Computed properties of Ba2Mg2BiSbH2 (P4mm)

This crystal was derived from BaMgBiH (P4/nmm; itself a constructed crystal) by making a 1 + 1 superlattice of Bi and Sb (100) planes (on the ordered crystal's own axes).

Structure relaxed by HSE06 in the program VASP. Also run on that structure: GLLB-SC (GPAW). Relaxed separately: r2SCAN (VASP) and the machine-learned potential PET-OMat-S.

Computing times, on virtual CPUs of a shared Intel Xeon server
Method | k-points | One run
HSE06 (VASP) | 4×4×2 | not given
r2SCAN (VASP) | 5×5×3 | not given
GLLB-SC (GPAW) | 5×5×3 | 96 s on 2 CPUs
DD-r2SCANH (VASP) | 3×3×2 | not given
PET-OMat-S | n/a | under 1 s on 1 CPU
One run is the wall time to compute the 8-atom cell from scratch, at fixed geometry with those k-points, plus any analysis of its bands, orbitals and charges, which differs between methods. One run of DD-r2SCANH (VASP) leaves out the run for its permittivity. Semilocal runs correct the energies, forces and stresses of HSE06 (VASP) for a coarse k-mesh, and a single run's time leaves them out.

Spin-orbit coupling is left out of the properties listed below, though the crystal holds Bi and Sb. The HSE06 k-mesh is coarse, which can put its gap about 0.05 eV off.

Tetragonal, P4mm (No. 99), with a = 4.675 Å, c = 9.537 Å
H 2c (0, 1/2, 0.501)
Mg 2c (0, 1/2, 0.996)
Ba 1a (0, 0, 0.365), 1b (1/2, 1/2, 0.640)
Sb 1a (0, 0, 0.816)
Bi 1b (1/2, 1/2, 0.184)

Ba has 4 H at 2.67 to 2.69 Å.

Property | Method and value
Band gap (eV) | HSE06 gives 1.25, r2SCAN gives 1.11, GLLB-SC gives 1.87
Formation energy (eV/atom) | HSE06 gives −0.794, r2SCAN gives −0.833, PET-OMat-S gives −0.662
Volume per atom (Å³) | HSE06 gives 26.06, r2SCAN gives 26.21, PET-OMat-S gives 26.51
Bulk modulus (GPa) | PET-OMat-S gives 28
Harmonic-mean electron mass (m_e) | HSE06 gives 0.321, r2SCAN gives 0.338
Harmonic-mean hole mass (m_e) | HSE06 gives 0.34, r2SCAN gives 0.37, GLLB-SC gives 0.44

In HSE06 the gap is indirect; the valence edge is mainly Sb p and Bi p. SOGGA typically makes a semiconductor's gap 1.2 eV too narrow. SOGGA in the program VASP disagrees on the band gap, giving 0.35 eV. PBEsol in the program VASP disagrees on the band gap, giving 0.47 eV.

At 0 K, PET-OMat-S finds no imaginary vibration in a supercell of 32 atoms.